Relaxed structures from a DFT study of Cl on O's site in a stack of monoclinic HfO2(001) between Ti3AlC(001) electrodes

They can include metastable forms and reference structures, such as a clean host or a free molecule. Learned potentials proposed many of the starting structures, and made any amorphous part.

A periodic cell (Al24C16ClHf60O119Ti56, net moment 0.2 μB), relaxed in r2SCAN:
276
Lattice="11.465 0 0 0.1213 11.555 0 -0.1703 -0.0264 27.0617" pbc="T T T"
Al 11.066 0.041 0.045
Ti 2.672 6.08 0.019
Al 8.437 8.835 0.011
Al 8.35 3.085 0.226
Al 5.521 5.787 0.203
Al 2.618 8.809 0.167
Ti 1.153 1.591 1.808
Ti 3.987 1.567 1.84
Ti 6.941 10.229 1.823
C 2.535 0.123 1.946
Ti 1.176 4.434 1.869
Ti 9.803 7.309 1.918
C 8.279 0.106 2.031
Ti 6.833 1.527 2.018
C 11.182 2.996 2.043
Ti 3.99 4.392 2.003
Ti 6.993 7.372 1.964
C 5.509 8.765 1.978
C 11.247 8.771 1.987
Ti 4.108 10.233 2.004
Ti 9.782 10.188 1.955
Ti 9.751 1.532 2.058
C 5.45 2.995 2.081
Ti 9.8 4.471 2.133
C 2.618 5.883 2.074
C 8.356 5.884 2.056
Ti 1.168 7.296 2.063
Ti 4.102 7.29 2.123
Ti 1.194 10.25 2.055
Ti 6.9 4.456 2.218
Ti 8.205 0.001 4.112
Al 5.422 0.099 4.102
Al 11.158 0.12 4.078
Ti 2.614 0.236 4.055
Al 2.588 2.98 4.109
Al 8.327 2.972 4.149
Ti 11.32 3.03 4.14
Ti 2.566 5.732 4.139
Al 11.223 5.869 4.14
Ti 11.146 8.726 4.072
Al 2.674 8.782 4.075
Ti 5.64 8.847 4.086
Al 8.379 8.766 4.106
Ti 5.344 2.892 4.162
Al 5.501 5.88 4.157
Ti 8.417 5.986 4.201
Ti 1.23 10.225 6.029
C 2.564 0.104 6.139
Ti 9.756 1.519 6.089
Ti 1.207 7.306 6.101
Ti 4.106 7.309 6.097
C 11.257 8.762 6.149
C 8.311 0.079 6.207
C 5.481 2.975 6.238
Ti 6.93 4.423 6.173
C 2.635 5.875 6.221
C 5.539 8.77 6.169
Ti 9.763 10.115 6.204
Ti 4.165 10.267 6.182
Ti 6.834 1.467 6.279
Ti 1.221 1.625 6.277
C 11.187 2.994 6.254
Ti 3.99 4.367 6.278
Ti 9.816 4.47 6.253
Ti 7.039 7.394 6.3
Ti 4.029 1.521 6.422
C 8.36 5.877 6.391
Ti 9.836 7.297 6.36
Ti 6.978 10.202 6.433
Ti 1.153 4.461 6.468
Al 11.098 0.012 7.939
Al 2.707 8.834 7.956
Al 8.404 2.917 8.058
Al 5.488 5.851 8.062
Ti 2.385 0 8.238
Ti 0.09 8.743 8.215
Ti 8.333 0.231 8.342
Al 2.67 3.058 8.287
Ti 5.613 3.175 8.293
Ti 2.662 6.176 8.296
Ti 5.48 8.566 8.259
Al 5.367 0.038 8.37
Ti 11.182 2.68 8.39
Al 11.198 6.026 8.402
Al 8.608 8.908 8.527
Ti 8.368 5.484 8.554
O 10.012 5.749 9.946
O 3.258 3.212 10.048
O 2.356 0.477 10.081
O 5.769 8.262 10.142
O 7.931 0.788 10.197
O 2.871 6.533 10.302
Cl 11.443 9.805 10.343
O 5.205 11.45 10.275
O 0.251 2.424 10.368
O 7.438 4.694 10.488
Hf 1.951 8.187 10.806
Hf 6.387 6.372 10.874
Hf 3.947 1.513 10.962
Hf 10.825 4.144 10.966
Hf 10.025 7.55 11.04
Hf 7.688 2.704 11.123
Hf 8.853 10.776 11.108
Hf 0.762 0.692 11.355
Hf 3.136 4.84 11.365
Hf 5.334 9.749 11.377
O 5.704 2.472 11.479
O 8.091 7.167 11.627
O 1.138 4.757 11.677
O 3.367 9.365 11.661
O 10.272 0.295 11.756
O 5.049 5.36 12.127
O 9.541 3.09 12.152
O 0.477 7.641 12.16
O 7.26 10.044 12.207
O 2.701 0.848 12.464
O 3.49 3.215 12.645
O 10.334 5.575 12.581
O 5.79 7.852 12.642
O 7.984 0.972 12.686
O 1.169 10.388 12.718
O 9.652 8.825 12.787
O 0.413 1.731 13.106
O 7.328 3.816 13.059
O 2.776 6.155 13.072
O 5.022 10.853 13.132
Hf 7.679 8.194 13.449
Hf 9.848 1.287 13.542
Hf 5.384 3.539 13.481
Hf 0.737 5.874 13.505
Hf 3.006 10.492 13.581
Hf 9.016 4.58 13.865
Hf 4.481 6.863 13.918
Hf 11.38 9.244 13.86
Hf 6.817 11.505 13.917
Hf 2.174 2.264 14.023
O 5.73 1.724 14.274
O 1.248 4.081 14.328
O 8.161 6.412 14.276
O 3.535 8.65 14.295
O 10.479 11.038 14.339
O 5.398 5.165 14.839
O 0.82 7.525 14.837
O 7.735 9.811 14.845
O 9.939 2.929 14.859
O 3.035 0.531 14.997
O 8.402 0.831 15.214
O 3.848 3.118 15.218
O 10.752 5.462 15.175
O 6.196 7.747 15.199
O 1.615 10.037 15.247
O 10.278 8.852 15.645
O 7.999 4.284 15.717
O 1.095 1.947 15.809
O 3.488 6.569 15.781
O 5.837 11.209 15.796
Hf 0.173 3.781 16.134
Hf 7.092 6.082 16.132
Hf 9.414 10.693 16.127
Hf 4.736 1.43 16.16
Hf 2.532 8.36 16.152
Hf 8.481 2.477 16.533
Hf 10.821 7.093 16.52
Hf 1.583 0.12 16.609
Hf 3.925 4.744 16.56
Hf 6.263 9.373 16.551
O 6.475 2.182 16.904
O 1.919 4.482 16.917
O 4.256 9.102 16.922
O 8.826 6.741 16.955
O 11.16 11.335 16.956
O 10.368 2.73 17.477
O 5.823 5.049 17.514
O 1.249 7.339 17.497
O 8.16 9.658 17.511
O 3.492 0.406 17.572
O 8.77 0.578 17.786
O 4.209 2.868 17.798
O 11.12 5.204 17.795
O 6.568 7.505 17.813
O 2.014 9.8 17.862
O 10.464 8.15 18.343
O 1.217 1.119 18.432
O 8.114 3.52 18.356
O 3.57 5.725 18.437
O 5.902 10.359 18.418
Hf 10.663 0.848 18.747
Hf 6.112 3.17 18.742
Hf 1.557 5.461 18.761
Hf 8.462 7.801 18.776
Hf 3.906 10.086 18.802
Hf 2.967 1.828 19.199
Hf 9.843 4.195 19.156
Hf 5.31 6.481 19.196
Hf 0.725 8.773 19.195
Hf 7.643 11.096 19.173
O 6.593 1.356 19.535
O 1.967 3.6 19.511
O 4.324 8.25 19.557
O 11.324 10.607 19.619
O 9.021 6.049 19.666
O 10.729 2.517 20.042
O 1.632 7.1 20.12
O 8.544 9.423 20.149
O 3.865 0.148 20.166
O 6.242 4.791 20.166
O 9.22 0.42 20.369
O 4.656 2.752 20.361
O 0.104 5.041 20.443
O 6.989 7.365 20.421
O 2.433 9.655 20.553
O 8.76 3.865 20.951
O 11.108 8.428 21.003
O 6.607 10.812 21.008
O 1.941 1.502 21.092
O 4.329 6.184 21.062
Hf 5.503 1.021 21.343
Hf 0.97 3.323 21.346
Hf 7.899 5.673 21.434
Hf 3.375 7.959 21.442
Hf 10.272 10.308 21.401
Hf 9.22 2.061 21.718
Hf 4.829 4.34 21.802
Hf 0.209 6.655 21.809
Hf 7.077 9.008 21.826
Hf 2.447 11.241 21.931
O 2.773 3.97 22.113
O 7.26 1.639 22.224
O 5.07 8.737 22.217
O 0.492 10.909 22.388
O 11.117 2.27 22.5
O 9.714 5.989 22.483
O 2.077 6.862 22.663
O 9.04 9.237 22.75
O 4.222 0.04 22.793
O 6.667 4.645 22.829
O 9.541 0.239 22.94
O 5.011 2.467 22.899
O 7.411 7.205 22.98
O 0.498 4.738 23.143
O 2.828 9.342 23.299
O 8.845 3.15 23.568
O 11.31 7.788 23.593
O 4.421 5.32 23.676
O 6.758 10.094 23.67
O 1.923 0.723 23.883
Hf 2.453 4.886 23.92
Hf -0.085 0.871 23.979
Hf 9.308 7.407 24.027
Hf 6.963 2.543 24.076
Hf 4.786 9.775 24.12
Hf 3.766 1.587 24.329
Hf 10.244 4.348 24.314
Hf 6.149 6.152 24.424
Hf 8.623 10.683 24.362
Hf 1.599 8.149 24.499
O 5.359 7.97 24.869
O 7.619 0.827 24.966
O 11.11 2.64 25.041
O 2.659 3.219 25.017
O 8.259 5.896 24.957
O 2.279 6.416 25.166
O 5.358 2.361 25.311
O 10.524 11.281 25.327
O 9.029 8.869 25.392
O 4.305 11.451 25.418
Al 2.461 3.037 26.937
Ti 5.236 8.486 26.894
Ti 2.586 11.424 26.907
Ti 7.987 0.371 26.984
Ti 10.918 3.037 26.957
Ti 8.079 5.663 26.951
Al 10.966 5.831 26.96
Ti 11.108 8.727 26.967
Al 5.161 0.003 27.055
Ti 5.516 3.091 27.054

A periodic cell (Al24C16ClHf60O119Ti56, net moment 0.9 μB), relaxed in r2SCAN:
276
Lattice="11.465 0 0 0.1213 11.555 0 -0.1703 -0.0264 27.0617" pbc="T T T"
Al 5.242 0.042 0.007
Al 10.979 0.041 0.046
Ti 2.565 6.078 0.033
Al 8.349 8.843 0.006
Al 8.262 3.098 0.214
Al 5.41 5.799 0.201
Al 2.515 8.819 0.167
Ti 1.048 1.591 1.819
Ti 3.876 1.583 1.845
Ti 6.843 10.227 1.82
C 2.431 0.127 1.949
Ti 1.079 4.432 1.872
Ti 9.694 7.319 1.915
C 8.177 0.115 2.009
Ti 6.723 1.532 2.004
Ti 9.642 1.546 2.038
C 11.078 3.002 2.039
Ti 3.892 4.412 2.017
Ti 1.043 7.286 2.038
Ti 6.875 7.374 1.97
C 5.399 8.771 1.973
C 11.141 8.777 1.985
Ti 4.008 10.247 1.998
Ti 9.686 10.2 1.959
C 5.344 3.006 2.077
Ti 9.705 4.487 2.115
C 2.507 5.887 2.1
C 8.25 5.892 2.063
Ti 3.975 7.311 2.112
Ti 1.098 10.243 2.055
Ti 6.794 4.463 2.22
Ti 8.093 0.036 4.079
Al 5.299 0.112 4.091
Al 11.043 0.136 4.07
Ti 2.492 0.232 4.056
Al 2.47 3 4.117
Al 8.221 2.984 4.143
Ti 11.192 3.047 4.133
Ti 11.045 8.7 4.078
Al 2.543 8.772 4.092
Al 8.259 8.777 4.097
Ti 5.492 8.854 4.08
Ti 5.239 2.916 4.157
Ti 2.428 5.777 4.173
Al 5.364 5.898 4.159
Al 11.105 5.878 4.157
Ti 8.3 5.987 4.191
Ti 1.111 10.224 6.022
Ti 9.634 1.538 6.127
C 11.114 8.764 6.149
Ti 9.682 10.19 6.149
C 2.437 0.117 6.151
C 8.175 0.104 6.157
Ti 6.697 1.478 6.248
C 11.063 3.006 6.233
Ti 6.784 4.436 6.156
Ti 1.035 7.285 6.234
Ti 3.95 7.334 6.159
C 5.39 8.78 6.159
Ti 4.026 10.278 6.183
Ti 1.074 1.613 6.27
C 5.349 2.982 6.25
Ti 3.884 4.41 6.27
Ti 9.682 4.479 6.268
C 2.507 5.894 6.285
C 8.219 5.891 6.346
Ti 6.852 7.371 6.267
Ti 6.831 10.222 6.302
Ti 3.883 1.549 6.37
Ti 1.059 4.446 6.445
Ti 9.668 7.327 6.399
Al 11.009 0.063 8.035
Al 8.214 2.901 8.05
Al 2.53 8.879 8.018
Al 5.352 5.849 8.135
Ti 5.354 8.619 8.243
Ti 11.319 8.966 8.19
Ti 2.232 -0.001 8.262
Al 5.278 0.069 8.318
Ti 8.23 0.163 8.269
Al 2.564 3.082 8.292
Ti 5.329 3.159 8.328
Al 11.055 5.879 8.281
Al 8.323 8.949 8.299
Ti 11.072 2.77 8.367
Ti 2.593 6.168 8.433
Ti 8.121 5.465 8.495
O 3.572 3.194 9.906
O 2.502 0.688 10.021
O 8.049 1.057 10.095
O 10.638 5.975 10.073
O 5.707 8.272 10.13
O 0.309 2.383 10.322
O 5.32 11.489 10.299
O 2.645 6.751 10.476
Cl 10.748 9.251 10.5
O 7.718 4.951 10.554
Hf 6.394 6.457 10.875
Hf 1.918 8.551 10.925
Hf 4.082 1.555 11.009
Hf 11.023 4.106 10.969
Hf 7.785 2.926 11.072
Hf 8.817 11.055 11.065
Hf 0.892 0.672 11.249
Hf 3.247 4.935 11.181
Hf 5.514 9.786 11.376
O 5.844 2.558 11.463
Hf 10.056 7.168 11.579
O 8.094 7.336 11.647
O 10.41 0.219 11.701
O 1.293 4.677 11.732
O 3.547 9.424 11.666
O 9.64 3.102 12.143
O 5.128 5.376 12.087
O 0.597 7.591 12.333
O 7.434 10.045 12.258
O 2.776 0.774 12.444
O 3.572 3.174 12.549
O 1.294 10.17 12.514
O 8.106 0.938 12.637
O 10.444 5.503 12.666
O 5.837 7.878 12.655
O 0.512 1.679 13.066
O 7.405 3.851 13.06
O 2.916 6.065 13.14
O 9.749 8.501 13.186
O 5.152 10.833 13.168
Hf 5.435 3.555 13.442
Hf 9.983 1.247 13.507
Hf 3.124 10.474 13.544
Hf 0.947 5.828 13.566
Hf 7.702 8.199 13.563
Hf 9.081 4.511 13.934
Hf 4.565 6.86 13.933
Hf 0.055 9.172 13.935
Hf 2.274 2.236 13.983
Hf 6.934 11.524 13.951
O 5.826 1.736 14.246
O 1.334 4.017 14.35
O 8.195 6.351 14.269
O 3.601 8.634 14.297
O 10.566 10.982 14.296
O 5.483 5.161 14.839
O 10.03 2.871 14.866
O 0.955 7.472 14.929
O 7.819 9.811 14.907
O 3.14 0.52 14.976
O 8.498 0.809 15.191
O 3.927 3.121 15.176
O 10.854 5.428 15.208
O 6.286 7.75 15.218
O 1.694 10.049 15.187
O 1.195 1.923 15.791
O 8.092 4.253 15.753
O 3.6 6.584 15.826
O 10.476 8.877 15.78
O 5.937 11.227 15.816
Hf 4.81 1.434 16.146
Hf 7.165 6.059 16.147
Hf 9.515 10.67 16.139
Hf 0.261 3.747 16.154
Hf 2.608 8.354 16.168
Hf 1.669 0.115 16.597
Hf 8.565 2.429 16.553
Hf 4.001 4.733 16.561
Hf 10.916 7.052 16.572
Hf 6.344 9.384 16.585
O 6.551 2.173 16.898
O 1.995 4.483 16.917
O 8.898 6.741 16.949
O 4.334 9.125 16.913
O 11.242 11.37 16.935
O 10.447 2.715 17.489
O 5.899 5.034 17.515
O 1.345 7.327 17.544
O 8.249 9.652 17.536
O 3.571 0.405 17.561
O 8.846 0.565 17.783
O 4.278 2.861 17.778
O 11.199 5.185 17.82
O 6.635 7.495 17.815
O 2.075 9.793 17.839
O 1.293 1.103 18.427
O 8.187 3.486 18.369
O 10.538 8.082 18.402
O 5.974 10.341 18.439
O 3.646 5.689 18.453
Hf 6.181 3.159 18.742
Hf 10.741 0.838 18.756
Hf 1.632 5.453 18.783
Hf 8.527 7.786 18.793
Hf 3.967 10.081 18.8
Hf 3.035 1.822 19.198
Hf 9.906 4.183 19.175
Hf 5.373 6.476 19.204
Hf 0.797 8.759 19.214
Hf 7.716 11.09 19.192
O 6.65 1.343 19.532
O 2.022 3.584 19.511
O 4.366 8.237 19.543
O 11.365 10.585 19.607
O 9.062 6.026 19.671
O 10.791 2.5 20.052
O 1.695 7.083 20.145
O 3.921 0.139 20.159
O 6.295 4.777 20.167
O 8.603 9.406 20.166
O 9.274 0.411 20.372
O 4.71 2.742 20.351
O 7.041 7.357 20.421
O 0.158 5.031 20.456
O 2.481 9.649 20.537
O 8.815 3.855 20.962
O 11.178 8.425 21.026
O 6.674 10.812 21.019
O 1.991 1.49 21.086
O 4.39 6.185 21.07
Hf 5.554 1.015 21.346
Hf 1.021 3.309 21.351
Hf 7.938 5.66 21.449
Hf 3.419 7.95 21.444
Hf 10.309 10.289 21.41
Hf 9.255 2.05 21.731
Hf 4.87 4.329 21.801
Hf 0.251 6.645 21.833
Hf 7.123 8.998 21.841
Hf 2.487 11.229 21.927
O 2.818 3.961 22.114
O 7.297 1.647 22.227
O 5.109 8.746 22.205
O 0.528 10.907 22.372
O 11.15 2.286 22.521
O 9.746 5.969 22.504
O 2.123 6.866 22.675
O 4.26 0.04 22.785
O 6.695 4.643 22.834
O 9.086 9.228 22.77
O 9.574 0.233 22.946
O 5.044 2.461 22.892
O 7.441 7.2 22.974
O 0.557 4.731 23.131
O 2.858 9.348 23.281
O 8.869 3.146 23.578
O 11.337 7.762 23.618
O 4.444 5.309 23.671
O 6.795 10.073 23.68
O 1.95 0.706 23.87
Hf 2.496 4.883 23.933
Hf -0.054 0.848 23.978
Hf 6.982 2.548 24.094
Hf 9.327 7.371 24.068
Hf 4.812 9.796 24.113
Hf 3.779 1.592 24.32
Hf 10.324 4.296 24.278
Hf 6.139 6.183 24.43
Hf 8.66 10.672 24.38
Hf 1.626 8.158 24.499
O 5.321 7.98 24.861
O 7.62 0.814 24.951
O 2.645 3.202 25.013
O 8.167 5.972 25.017
O 11.136 2.594 25.057
O 2.24 6.404 25.171
O 5.352 2.378 25.303
O 10.583 11.22 25.305
O 9.054 8.859 25.422
O 4.292 11.458 25.407
Al 2.384 3.037 26.939
Al 10.862 5.819 26.939
Ti 5.14 8.496 26.893
Ti 2.501 11.438 26.918
Ti 7.882 0.379 26.978
Ti 10.848 3.024 26.956
Ti 7.959 5.684 26.974
Ti 11.001 8.731 26.952
Ti 5.429 3.103 27.055

A periodic cell (Al24C16ClHf60O119Ti56, net moment 0.3 μB), relaxed in r2SCAN:
276
Lattice="11.465 0 0 0.1213 11.555 0 -0.1703 -0.0264 27.0617" pbc="T T T"
Al 5.264 0.04 0.006
Al 11.001 0.042 0.049
Ti 5.624 3.126 -0.002
Ti 2.587 6.083 0.039
Al 8.376 8.844 0.012
Al 8.288 3.101 0.222
Al 5.437 5.797 0.206
Al 2.536 8.817 0.174
Ti 1.087 1.605 1.823
Ti 6.859 10.24 1.826
Ti 3.919 1.569 1.854
Ti 1.093 4.447 1.889
Ti 9.734 7.308 1.936
C 2.459 0.128 1.955
C 8.204 0.115 2.015
Ti 6.768 1.549 2.018
Ti 9.681 1.536 2.045
Ti 3.909 4.4 2.017
Ti 6.918 7.385 1.972
C 5.429 8.771 1.976
C 11.168 8.776 2.013
Ti 4.022 10.232 2.009
Ti 9.702 10.189 1.965
C 5.374 3.006 2.088
C 11.106 3.003 2.055
Ti 9.72 4.475 2.138
C 2.536 5.888 2.105
C 8.28 5.893 2.084
Ti 1.09 7.305 2.072
Ti 4.021 7.295 2.123
Ti 1.108 10.261 2.06
Ti 6.813 4.476 2.226
Ti 8.13 0.032 4.088
Al 5.33 0.116 4.097
Al 11.068 0.134 4.083
Ti 2.514 0.238 4.061
Al 2.501 2.996 4.128
Ti 11.067 8.719 4.11
Al 2.577 8.779 4.096
Ti 5.534 8.844 4.083
Al 8.29 8.772 4.112
Ti 5.27 2.927 4.172
Al 8.252 2.987 4.166
Ti 11.225 3.045 4.157
Ti 2.473 5.762 4.18
Al 5.407 5.894 4.175
Al 11.136 5.881 4.178
Ti 8.33 5.984 4.226
Ti 1.118 10.243 6.032
Ti 9.688 1.51 6.138
C 2.468 0.115 6.156
C 8.207 0.101 6.163
Ti 6.813 4.454 6.205
Ti 1.122 7.336 6.183
Ti 4.017 7.305 6.152
C 5.43 8.777 6.16
C 11.155 8.775 6.224
Ti 9.675 10.149 6.184
Ti 4.034 10.251 6.164
Ti 6.754 1.508 6.258
Ti 1.124 1.628 6.288
C 5.382 2.987 6.273
C 11.096 3.005 6.268
Ti 3.89 4.386 6.291
Ti 9.705 4.459 6.295
C 2.537 5.897 6.296
Ti 6.927 7.398 6.309
Ti 6.831 10.256 6.314
Ti 3.939 1.523 6.375
C 8.261 5.891 6.418
Ti 9.757 7.286 6.424
Ti 1.048 4.491 6.493
Al 11.027 -0.002 8.049
Al 2.585 8.871 7.997
Al 8.271 2.896 8.075
Al 5.388 5.861 8.131
Ti 5.378 8.633 8.243
Ti 2.254 0.002 8.265
Al 5.29 0.066 8.328
Ti 8.226 0.168 8.27
Al 2.576 3.06 8.289
Ti 11.433 8.797 8.321
Al 8.35 8.963 8.32
Ti 11.129 2.692 8.396
Ti 5.334 3.184 8.351
Al 11.129 6.013 8.424
Ti 2.579 6.19 8.443
Ti 8.295 5.45 8.596
O 3.56 3.175 9.911
O 2.481 0.624 10.05
O 10.054 5.618 9.972
O 7.99 1.085 10.071
O 5.697 8.285 10.115
O 0.34 2.372 10.345
O 5.317 11.486 10.296
O 2.83 6.762 10.497
Cl 10.634 9.463 10.514
O 7.516 4.841 10.578
Hf 6.381 6.465 10.885
Hf 1.916 8.452 10.885
Hf 4.054 1.532 11.016
Hf 10.971 4.06 10.98
Hf 7.744 2.897 11.139
Hf 8.76 11.103 11.081
Hf 3.238 4.914 11.206
Hf 0.866 0.641 11.288
Hf 10.129 7.218 11.299
Hf 5.476 9.778 11.384
O 5.8 2.534 11.497
O 8.126 7.315 11.56
O 3.513 9.463 11.646
O 10.346 0.336 11.694
O 1.248 4.744 11.662
O 5.11 5.377 12.125
O 9.62 3.108 12.184
O 0.593 7.597 12.244
O 7.412 10.055 12.255
O 2.758 0.786 12.461
O 1.253 10.205 12.499
O 8.05 0.979 12.642
O 3.535 3.182 12.556
O 10.426 5.562 12.587
O 5.848 7.863 12.627
O 0.493 1.667 13.088
O 7.388 3.823 13.107
O 2.883 6.051 13.142
O 9.759 8.439 13.113
O 5.126 10.831 13.172
Hf 9.95 1.265 13.523
Hf 5.412 3.55 13.459
Hf 0.892 5.841 13.525
Hf 7.747 8.181 13.501
Hf 3.09 10.47 13.531
Hf 9.093 4.551 13.908
Hf 4.554 6.85 13.914
Hf 11.471 9.169 13.883
Hf 2.253 2.242 13.993
Hf 6.905 11.514 13.954
O 8.162 6.345 14.248
O 5.789 1.724 14.255
O 1.284 4.022 14.312
O 3.58 8.625 14.266
O 10.517 10.971 14.262
O 10.018 2.888 14.869
O 5.464 5.157 14.851
O 0.923 7.48 14.884
O 7.811 9.797 14.882
O 3.119 0.518 14.981
O 8.479 0.816 15.187
O 3.904 3.125 15.177
O 10.82 5.44 15.176
O 6.268 7.746 15.197
O 1.673 10.049 15.169
O 10.449 8.879 15.747
O 1.183 1.937 15.801
O 8.098 4.273 15.75
O 3.584 6.587 15.811
O 5.93 11.223 15.819
Hf 4.792 1.43 16.144
Hf 0.236 3.754 16.136
Hf 7.145 6.062 16.131
Hf 2.589 8.355 16.139
Hf 9.491 10.668 16.123
Hf 8.547 2.447 16.542
Hf 10.895 7.064 16.544
Hf 1.653 0.111 16.587
Hf 3.985 4.74 16.555
Hf 6.329 9.366 16.562
O 6.533 2.185 16.889
O 1.975 4.494 16.897
O 8.88 6.757 16.93
O 4.313 9.126 16.894
O 11.222 11.375 16.913
O 10.432 2.719 17.485
O 5.884 5.037 17.516
O 1.325 7.33 17.517
O 8.232 9.651 17.521
O 3.556 0.401 17.561
O 8.828 0.565 17.775
O 4.259 2.861 17.775
O 11.176 5.19 17.8
O 6.618 7.496 17.806
O 2.058 9.793 17.827
O 1.277 1.096 18.423
O 8.172 3.486 18.368
O 3.628 5.693 18.445
O 10.524 8.09 18.382
O 5.959 10.331 18.43
Hf 10.723 0.839 18.741
Hf 6.164 3.161 18.735
Hf 1.613 5.456 18.764
Hf 8.514 7.788 18.778
Hf 3.955 10.081 18.786
Hf 3.018 1.82 19.19
Hf 9.894 4.184 19.164
Hf 5.36 6.475 19.197
Hf 0.783 8.76 19.198
Hf 7.698 11.089 19.177
O 6.631 1.341 19.522
O 2.005 3.586 19.498
O 4.352 8.236 19.536
O 11.349 10.585 19.594
O 9.048 6.027 19.658
O 10.778 2.5 20.047
O 1.68 7.084 20.131
O 3.907 0.137 20.157
O 6.284 4.778 20.166
O 8.591 9.408 20.156
O 4.697 2.743 20.349
O 9.262 0.413 20.366
O 0.145 5.034 20.446
O 7.029 7.358 20.415
O 2.468 9.649 20.532
O 8.807 3.858 20.957
O 11.165 8.425 21.016
O 6.663 10.812 21.013
O 1.98 1.494 21.082
O 4.378 6.184 21.065
Hf 5.543 1.014 21.338
Hf 1.011 3.313 21.341
Hf 7.929 5.662 21.439
Hf 3.409 7.952 21.435
Hf 10.299 10.292 21.398
Hf 9.248 2.051 21.722
Hf 4.863 4.33 21.797
Hf 0.242 6.648 21.823
Hf 7.114 9 21.831
Hf 2.481 11.231 21.919
O 2.809 3.964 22.108
O 7.288 1.65 22.221
O 5.099 8.746 22.202
O 0.52 10.912 22.363
O 11.141 2.292 22.518
O 9.738 5.976 22.494
O 2.113 6.867 22.669
O 4.253 0.04 22.784
O 6.69 4.644 22.833
O 9.077 9.23 22.762
O 9.568 0.234 22.94
O 5.037 2.461 22.892
O 7.433 7.2 22.971
O 0.548 4.734 23.13
O 2.85 9.347 23.285
O 8.865 3.147 23.578
O 11.332 7.766 23.615
O 4.44 5.312 23.669
O 6.789 10.078 23.675
O 1.945 0.712 23.867
Hf 2.49 4.883 23.926
Hf -0.059 0.851 23.969
Hf 6.979 2.547 24.087
Hf 9.32 7.378 24.056
Hf 4.807 9.794 24.109
Hf 3.777 1.591 24.321
Hf 10.32 4.294 24.283
Hf 6.14 6.181 24.428
Hf 8.655 10.674 24.375
Hf 1.622 8.152 24.499
O 5.33 7.982 24.864
O 7.623 0.817 24.954
O 2.651 3.208 25.016
O 8.172 5.979 25.02
O 11.14 2.597 25.062
O 2.249 6.401 25.174
O 5.355 2.374 25.307
O 10.575 11.238 25.309
O 9.048 8.86 25.415
O 4.295 11.457 25.41
Al 2.406 3.039 26.947
Ti 5.163 8.495 26.898
Ti 2.523 11.438 26.925
Ti 7.907 0.382 26.982
Ti 10.87 3.028 26.965
Ti 7.989 5.689 26.983
Al 10.886 5.819 26.954
Ti 11.033 8.727 26.976
